Relaxed structures from a DFT study of interstitial Cl at the Lomer edge dislocation in Si (Fd-3m)

They can include metastable forms and reference structures, such as a clean host or a free molecule. Learned potentials proposed many of the starting structures, and made any amorphous part.

The defect in the perfect supercell (ClSi576, net moment 1 μB), relaxed in r2SCAN:
577
Lattice="20.0042 -18.8602 0 20.0042 18.8602 0 0 0 15.3993" pbc="T T T"
Si 20.009 -16.493 0.002
Si 22.231 -15.713 0.002
Si 22.231 -13.355 0.002
Si 15.565 -13.331 0.004
Si 17.791 -12.556 0.002
Si 24.454 -12.574 0.002
Si 11.112 -10.203 0.001
Si 17.788 -10.203 0.001
Si 24.454 -10.214 0.001
Si 13.336 -9.422 0.001
Si 20.012 -9.424 0
Si 26.678 -9.432 0.001
Si 13.336 -7.067 0
Si 20.011 -7.069 -0.001
Si 26.679 -7.067 -0.001
Si 8.885 -6.285 0.001
Si 15.56 -6.286 0
Si 22.233 -6.283 -0.001
Si 28.904 -6.278 0.014
Si 8.886 -3.929 0
Si 15.561 -3.931 0
Si 22.232 -3.927 -0.001
Si 17.786 -3.15 0
Si 4.437 -3.146 0
Si 11.111 -3.149 0
Si 24.453 -3.139 -0.001
Si 4.439 -0.79 0
Si 11.112 -0.794 0.001
Si 17.787 -0.796 0.001
Si 24.452 -0.781 0
Si 37.792 -0.771 0.004
Si 0.006 0.007 0.004
Si 6.662 -0.01 0.001
Si 13.337 -0.013 0.001
Si 20.008 -0.004 0
Si 26.671 0.012 0.002
Si 33.346 0.069 0.015
Si 6.661 2.344 0.001
Si 13.338 2.341 0.002
Si 20.007 2.353 0.001
Si 26.672 2.369 0.001
Si 33.344 2.415 0.011
Si 8.885 3.119 0.002
Si 15.566 3.114 0.002
Si 22.228 3.143 0.001
Si 28.889 3.168 0.003
Si 35.574 3.178 0.005
Si 8.88 5.47 0.003
Si 15.57 5.465 0.006
Si 22.226 5.501 0.001
Si 28.891 5.522 0.001
Si 11.105 6.238 0.005
Si 17.784 6.273 0.003
Si 24.447 6.291 0.001
Si 31.116 6.303 0.001
Si 11.107 8.587 0.011
Si 17.783 8.631 0.004
Si 24.446 8.648 0.001
Si 20.001 9.427 0.002
Si 26.667 9.437 0.001
Si 19.995 11.786 -0.001
Si 26.665 11.793 0.001
Si 22.217 12.573 0
Si 22.218 14.93 -0.001
Si 31.052 -2.958 0.068
Si 31.089 -0.633 0.05
Si 13.382 9.197 0.073
Si 13.396 11.495 0.107
Si 18.896 -15.708 1.926
Si 18.896 -13.351 1.926
Si 25.56 -13.364 1.926
Si 14.45 -12.554 1.929
Si 21.119 -12.57 1.926
Si 14.45 -10.201 1.927
Si 21.119 -10.213 1.925
Si 27.783 -10.227 1.925
Si 9.999 -9.422 1.926
Si 16.674 -9.422 1.926
Si 23.342 -9.428 1.925
Si 9.998 -7.067 1.926
Si 16.674 -7.068 1.925
Si 23.341 -7.07 1.924
Si 30.007 -7.091 1.928
Si 12.222 -6.285 1.926
Si 18.898 -6.287 1.924
Si 25.563 -6.284 1.924
Si 32.228 -6.319 1.884
Si 5.549 -3.928 1.925
Si 12.224 -3.931 1.925
Si 18.898 -3.933 1.924
Si 25.564 -3.925 1.923
Si 32.237 -3.93 1.875
Si 7.773 -3.147 1.925
Si 14.448 -3.15 1.925
Si 21.12 -3.144 1.925
Si 27.788 -3.136 1.92
Si 34.452 -3.126 1.914
Si 1.113 -0.784 1.928
Si 7.775 -0.792 1.926
Si 14.45 -0.795 1.926
Si 21.119 -0.787 1.925
Si 27.783 -0.771 1.927
Si 34.452 -0.765 1.923
Si 3.334 -0.001 1.927
Si 9.999 -0.013 1.927
Si 16.675 -0.016 1.926
Si 23.34 0.002 1.926
Si 36.677 0.014 1.926
Si 9.999 2.341 1.928
Si 16.677 2.338 1.929
Si 3.334 2.357 1.927
Si 23.339 2.36 1.926
Si 29.993 2.424 1.949
Si 36.677 2.372 1.926
Si 5.557 3.139 1.926
Si 12.224 3.118 1.929
Si 18.895 3.135 1.927
Si 25.56 3.151 1.927
Si 32.226 3.181 1.937
Si 12.227 5.47 1.934
Si 18.895 5.493 1.929
Si 25.559 5.508 1.926
Si 32.228 5.531 1.931
Si 7.779 6.275 1.926
Si 21.115 6.286 1.927
Si 27.779 6.3 1.928
Si 21.113 8.643 1.927
Si 27.779 8.655 1.926
Si 10.003 9.41 1.926
Si 16.676 9.416 1.931
Si 23.334 9.432 1.926
Si 16.661 11.784 1.921
Si 23.33 11.789 1.926
Si 18.886 12.572 1.924
Si 25.552 12.576 1.925
Si 18.886 14.933 1.923
Si 21.11 15.718 1.924
Si 29.98 0.085 1.974
Si 14.471 6.195 1.96
Si 14.495 8.527 1.997
Si 24.452 -10.218 3.849
Si 20.008 -9.429 3.85
Si 26.675 -9.434 3.849
Si 20.008 -7.073 3.85
Si 26.674 -7.076 3.847
Si 22.23 -6.287 3.849
Si 28.896 -6.29 3.847
Si 15.561 -3.932 3.85
Si 22.231 -3.93 3.849
Si 28.901 -3.931 3.84
Si 35.557 -3.927 3.841
Si 17.786 -3.154 3.849
Si 31.125 -3.152 3.819
Si 24.453 -3.142 3.849
Si 17.788 -0.8 3.849
Si 31.121 -0.782 3.846
Si 37.784 -0.781 3.849
Si 33.339 0.014 3.849
Si 26.666 9.44 3.85
Si 13.335 11.78 3.829
Si 15.553 12.574 3.845
Si 22.221 14.932 3.85
Si 17.775 15.721 3.847
Si 20.003 -18.857 3.85
Si 20.004 -16.499 3.85
Si 22.227 -15.716 3.851
Si 22.228 -13.359 3.85
Si 15.56 -13.349 3.851
Si 17.783 -12.567 3.851
Si 24.451 -12.575 3.85
Si 11.111 -10.2 3.853
Si 17.784 -10.211 3.85
Si 13.335 -9.421 3.852
Si 13.335 -7.066 3.851
Si 8.884 -6.283 3.85
Si 15.56 -6.286 3.85
Si 8.886 -3.929 3.85
Si 4.439 -3.143 3.851
Si 11.111 -3.149 3.851
Si 4.444 -0.786 3.851
Si 11.112 -0.794 3.851
Si 24.45 -0.783 3.852
Si 6.667 -0.004 3.851
Si 13.337 -0.015 3.852
Si 20.007 -0.005 3.85
Si 26.67 0.006 3.852
Si 13.339 2.339 3.854
Si 6.667 2.353 3.851
Si 20.008 2.353 3.851
Si 26.671 2.366 3.852
Si 33.34 2.373 3.851
Si 8.891 3.134 3.851
Si 15.571 3.1 3.865
Si 22.228 3.144 3.85
Si 28.882 3.181 3.87
Si 35.563 3.154 3.851
Si 15.579 5.446 3.879
Si 8.892 5.491 3.851
Si 22.227 5.502 3.851
Si 28.887 5.532 3.861
Si 11.116 6.271 3.852
Si 17.785 6.276 3.855
Si 24.447 6.292 3.851
Si 31.113 6.307 3.855
Si 11.117 8.629 3.852
Si 17.787 8.638 3.856
Si 24.446 8.649 3.851
Si 13.339 9.412 3.851
Si 20.006 9.429 3.854
Si 19.997 11.788 3.851
Si 26.664 11.795 3.85
Si 22.219 12.575 3.851
Si 18.893 -15.713 5.775
Si 18.894 -13.355 5.775
Si 25.562 -13.362 5.775
Si 14.447 -12.565 5.775
Si 21.117 -12.572 5.775
Si 14.448 -10.209 5.775
Si 21.118 -10.215 5.774
Si 27.785 -10.222 5.774
Si 9.997 -9.417 5.776
Si 16.671 -9.427 5.775
Si 23.34 -9.43 5.774
Si 9.998 -7.064 5.776
Si 16.672 -7.071 5.774
Si 23.34 -7.073 5.773
Si 30.008 -7.079 5.77
Si 12.222 -6.284 5.775
Si 18.895 -6.29 5.774
Si 25.563 -6.288 5.771
Si 32.229 -6.294 5.763
Si 5.551 -3.927 5.776
Si 12.224 -3.931 5.775
Si 18.897 -3.935 5.774
Si 25.566 -3.93 5.771
Si 32.23 -3.932 5.758
Si 14.448 -3.151 5.775
Si 7.775 -3.145 5.775
Si 21.118 -3.145 5.774
Si 27.789 -3.143 5.769
Si 34.449 -3.138 5.768
Si 1.109 -0.784 5.775
Si 7.778 -0.789 5.775
Si 14.45 -0.797 5.776
Si 21.117 -0.789 5.775
Si 27.786 -0.784 5.773
Si 34.45 -0.779 5.772
Si 3.332 0 5.775
Si 10.002 -0.007 5.775
Si 16.679 -0.029 5.777
Si 23.337 0.001 5.775
Si 30.01 0.001 5.774
Si 36.673 0.006 5.774
Si 10.003 2.349 5.775
Si 16.685 2.32 5.78
Si 3.334 2.357 5.775
Si 23.337 2.359 5.776
Si 30.007 2.365 5.774
Si 36.674 2.364 5.775
Si 5.556 3.141 5.775
Si 12.226 3.129 5.776
Si 18.897 3.136 5.777
Si 25.557 3.149 5.776
Si 32.227 3.157 5.774
Si 12.228 5.486 5.776
Si 18.898 5.496 5.779
Si 25.558 5.508 5.776
Si 32.227 5.514 5.775
Si 7.78 6.281 5.774
Si 14.451 6.269 5.777
Si 21.117 6.287 5.777
Si 27.773 6.313 5.779
Si 14.449 8.632 5.777
Si 21.117 8.645 5.778
Si 27.776 8.665 5.777
Si 10.004 9.422 5.774
Si 16.669 9.428 5.776
Si 23.336 9.434 5.777
Si 16.663 11.788 5.776
Si 23.33 11.791 5.777
Si 18.885 12.575 5.776
Si 25.553 12.578 5.776
Si 18.886 14.934 5.773
Si 21.109 15.718 5.774
Si 20.003 -18.857 7.699
Si 20.004 -16.499 7.699
Si 22.227 -15.716 7.699
Si 22.228 -13.359 7.699
Si 15.559 -13.35 7.699
Si 17.783 -12.568 7.699
Si 24.451 -12.575 7.699
Si 11.111 -10.202 7.698
Si 17.783 -10.211 7.699
Si 24.451 -10.218 7.698
Si 13.335 -9.422 7.699
Si 20.007 -9.429 7.699
Si 26.674 -9.435 7.698
Si 13.335 -7.068 7.699
Si 20.007 -7.073 7.698
Si 26.672 -7.076 7.696
Si 8.885 -6.283 7.701
Si 15.56 -6.287 7.7
Si 22.229 -6.287 7.697
Si 28.893 -6.29 7.692
Si 8.886 -3.928 7.7
Si 15.561 -3.933 7.7
Si 22.23 -3.93 7.697
Si 28.898 -3.931 7.697
Si 35.559 -3.925 7.694
Si 17.787 -3.155 7.701
Si 4.438 -3.143 7.7
Si 11.111 -3.148 7.7
Si 24.452 -3.143 7.695
Si 31.12 -3.148 7.691
Si 4.443 -0.786 7.699
Si 11.113 -0.793 7.699
Si 17.789 -0.803 7.703
Si 24.451 -0.785 7.697
Si 31.12 -0.781 7.7
Si 37.784 -0.78 7.699
Si 6.666 -0.004 7.699
Si 13.337 -0.013 7.699
Si 20.007 -0.006 7.7
Si 26.672 0.004 7.697
Si 33.339 0.013 7.696
Si 13.339 2.341 7.698
Si 6.667 2.353 7.699
Si 20.008 2.352 7.701
Si 26.672 2.363 7.698
Si 33.339 2.372 7.697
Si 8.891 3.135 7.699
Si 15.568 3.109 7.692
Si 22.227 3.144 7.701
Si 28.888 3.168 7.688
Si 35.563 3.153 7.699
Si 8.891 5.492 7.699
Si 15.573 5.46 7.684
Si 22.227 5.501 7.702
Si 28.89 5.522 7.693
Si 11.115 6.272 7.699
Si 17.783 6.282 7.701
Si 24.447 6.292 7.701
Si 31.114 6.304 7.696
Si 11.116 8.63 7.696
Si 17.781 8.644 7.702
Si 24.446 8.65 7.702
Si 13.338 9.413 7.7
Si 20.002 9.431 7.701
Si 26.666 9.443 7.703
Si 13.335 11.779 7.696
Si 19.991 11.79 7.704
Si 26.665 11.797 7.702
Si 15.552 12.575 7.705
Si 22.215 12.576 7.702
Si 22.218 14.933 7.701
Si 17.776 15.721 7.699
Si 18.896 -15.709 9.623
Si 18.895 -13.352 9.624
Si 25.561 -13.364 9.623
Si 14.449 -12.557 9.621
Si 21.118 -12.57 9.623
Si 14.449 -10.203 9.623
Si 21.118 -10.214 9.623
Si 27.782 -10.226 9.622
Si 9.999 -9.422 9.624
Si 16.674 -9.423 9.623
Si 23.34 -9.43 9.623
Si 9.999 -7.067 9.625
Si 16.674 -7.069 9.624
Si 23.339 -7.072 9.622
Si 30 -7.09 9.613
Si 12.223 -6.286 9.625
Si 18.898 -6.289 9.624
Si 25.561 -6.287 9.62
Si 32.218 -6.308 9.627
Si 5.549 -3.927 9.625
Si 12.224 -3.931 9.625
Si 18.899 -3.934 9.625
Si 25.561 -3.928 9.62
Si 32.245 -3.936 9.615
Si 7.773 -3.146 9.625
Si 14.448 -3.15 9.624
Si 21.119 -3.145 9.623
Si 27.784 -3.14 9.619
Si 34.454 -3.124 9.617
Si 1.112 -0.784 9.623
Si 7.776 -0.791 9.624
Si 14.45 -0.795 9.624
Si 21.119 -0.788 9.624
Si 27.784 -0.777 9.623
Si 34.453 -0.765 9.621
Si 3.334 0 9.623
Si 9.999 -0.011 9.624
Si 16.675 -0.016 9.624
Si 23.34 0.001 9.623
Si 36.678 0.013 9.623
Si 29.99 0.055 9.595
Si 10 2.344 9.623
Si 16.677 2.338 9.622
Si 3.334 2.357 9.623
Si 23.34 2.359 9.624
Si 29.999 2.403 9.61
Si 36.677 2.371 9.623
Si 5.556 3.139 9.623
Si 12.224 3.122 9.623
Si 18.895 3.136 9.624
Si 25.56 3.15 9.623
Si 32.226 3.175 9.614
Si 12.226 5.476 9.619
Si 18.895 5.494 9.624
Si 25.559 5.507 9.624
Si 32.228 5.527 9.619
Si 14.463 6.22 9.603
Si 7.779 6.276 9.624
Si 21.114 6.286 9.625
Si 27.78 6.3 9.622
Si 14.478 8.559 9.58
Si 21.112 8.644 9.626
Si 27.78 8.655 9.624
Si 10.001 9.412 9.62
Si 16.669 9.428 9.629
Si 23.333 9.433 9.626
Si 16.646 11.797 9.643
Si 23.329 11.79 9.626
Si 18.877 12.575 9.631
Si 25.552 12.578 9.626
Si 18.88 14.935 9.63
Si 21.106 15.718 9.627
Si 31.065 -3.048 11.446
Si 20.008 -16.493 11.548
Si 22.23 -15.715 11.547
Si 22.23 -13.356 11.548
Si 15.563 -13.335 11.546
Si 17.789 -12.558 11.548
Si 24.452 -12.575 11.548
Si 11.112 -10.203 11.549
Si 17.787 -10.204 11.548
Si 24.452 -10.216 11.547
Si 13.336 -9.422 11.549
Si 20.012 -9.425 11.549
Si 26.675 -9.437 11.547
Si 13.336 -7.067 11.549
Si 20.01 -7.07 11.549
Si 26.673 -7.074 11.546
Si 8.885 -6.285 11.55
Si 15.561 -6.286 11.549
Si 22.233 -6.284 11.549
Si 28.897 -6.291 11.533
Si 8.886 -3.929 11.549
Si 15.561 -3.931 11.549
Si 22.231 -3.928 11.548
Si 17.786 -3.15 11.549
Si 11.111 -3.149 11.549
Si 24.451 -3.139 11.545
Si 4.439 -0.789 11.55
Si 11.112 -0.794 11.549
Si 17.787 -0.796 11.549
Si 24.452 -0.782 11.548
Si 37.789 -0.77 11.548
Si 31.105 -0.696 11.52
Si 0.004 0.006 11.546
Si 6.663 -0.008 11.549
Si 13.337 -0.013 11.549
Si 20.008 -0.004 11.549
Si 26.671 0.011 11.546
Si 33.347 0.057 11.536
Si 6.662 2.347 11.549
Si 13.338 2.341 11.548
Si 20.007 2.353 11.549
Si 26.672 2.369 11.548
Si 33.341 2.406 11.539
Si 8.886 3.123 11.548
Si 15.566 3.113 11.547
Si 22.228 3.143 11.549
Si 28.889 3.169 11.544
Si 35.572 3.172 11.546
Si 8.883 5.476 11.547
Si 15.57 5.463 11.543
Si 22.226 5.501 11.55
Si 28.891 5.522 11.548
Si 11.108 6.248 11.547
Si 17.783 6.274 11.549
Si 24.447 6.291 11.549
Si 31.116 6.303 11.548
Si 11.108 8.6 11.539
Si 17.781 8.633 11.549
Si 24.445 8.648 11.55
Si 13.366 9.278 11.5
Si 26.667 9.437 11.549
Si 13.366 11.603 11.453
Si 26.666 11.793 11.549
Si 28.886 -3.925 11.553
Si 35.528 -3.897 11.563
Si 4.437 -3.145 11.55
Si 19.999 9.428 11.551
Si 19.993 11.787 11.552
Si 15.521 12.576 11.578
Si 22.216 12.574 11.551
Si 22.218 14.931 11.55
Si 17.762 15.723 11.556
Si 32.218 -3.09 13.448
Si 18.93 -15.666 13.475
Si 25.547 -13.381 13.475
Si 18.915 -13.32 13.475
Si 14.45 -12.558 13.474
Si 21.135 -12.552 13.475
Si 27.75 -10.271 13.474
Si 14.45 -10.204 13.474
Si 21.129 -10.2 13.474
Si 9.999 -9.422 13.475
Si 16.674 -9.423 13.474
Si 23.35 -9.421 13.474
Si 29.895 -7.167 13.475
Si 9.998 -7.067 13.475
Si 16.674 -7.068 13.474
Si 23.347 -7.065 13.473
Si 32.204 -7.121 13.471
Si 12.223 -6.285 13.475
Si 18.898 -6.287 13.474
Si 25.57 -6.28 13.472
Si 5.55 -3.929 13.474
Si 12.224 -3.931 13.475
Si 18.898 -3.931 13.474
Si 25.56 -3.923 13.471
Si 7.774 -3.147 13.475
Si 14.448 -3.149 13.474
Si 21.119 -3.143 13.473
Si 27.776 -3.125 13.469
Si 34.578 -2.852 13.468
Si 1.105 -0.788 13.475
Si 7.775 -0.792 13.475
Si 14.45 -0.794 13.474
Si 21.119 -0.787 13.474
Si 27.781 -0.766 13.473
Si 34.538 -0.554 13.476
Si 3.327 -0.006 13.475
Si 9.999 -0.012 13.475
Si 16.675 -0.016 13.475
Si 23.34 0.003 13.474
Si 29.996 0.044 13.473
Si 36.762 0.115 13.477
Si 3.326 2.35 13.474
Si 9.999 2.342 13.474
Si 16.677 2.338 13.475
Si 23.339 2.36 13.474
Si 30.001 2.396 13.471
Si 36.718 2.447 13.475
Si 5.548 3.126 13.475
Si 12.224 3.12 13.474
Si 18.895 3.135 13.475
Si 25.56 3.151 13.474
Si 32.229 3.17 13.474
Si 12.225 5.474 13.474
Si 18.894 5.493 13.475
Si 25.559 5.508 13.474
Si 32.229 5.524 13.474
Si 7.763 6.243 13.475
Si 14.459 6.229 13.472
Si 21.115 6.285 13.475
Si 27.779 6.301 13.474
Si 14.465 8.575 13.472
Si 21.112 8.643 13.475
Si 27.779 8.656 13.475
Si 9.97 9.34 13.476
Si 16.669 9.411 13.476
Si 23.334 9.431 13.475
Si 16.659 11.772 13.48
Si 23.331 11.789 13.475
Si 18.879 12.572 13.476
Si 25.553 12.575 13.475
Si 18.88 14.931 13.475
Si 21.105 15.715 13.474
Cl 32.891 -5.107 13.856
Si 28.898 -3.908 15.383
Si 35.545 -3.905 15.38
Si 15.532 12.551 15.394
Si 17.771 15.722 15.397
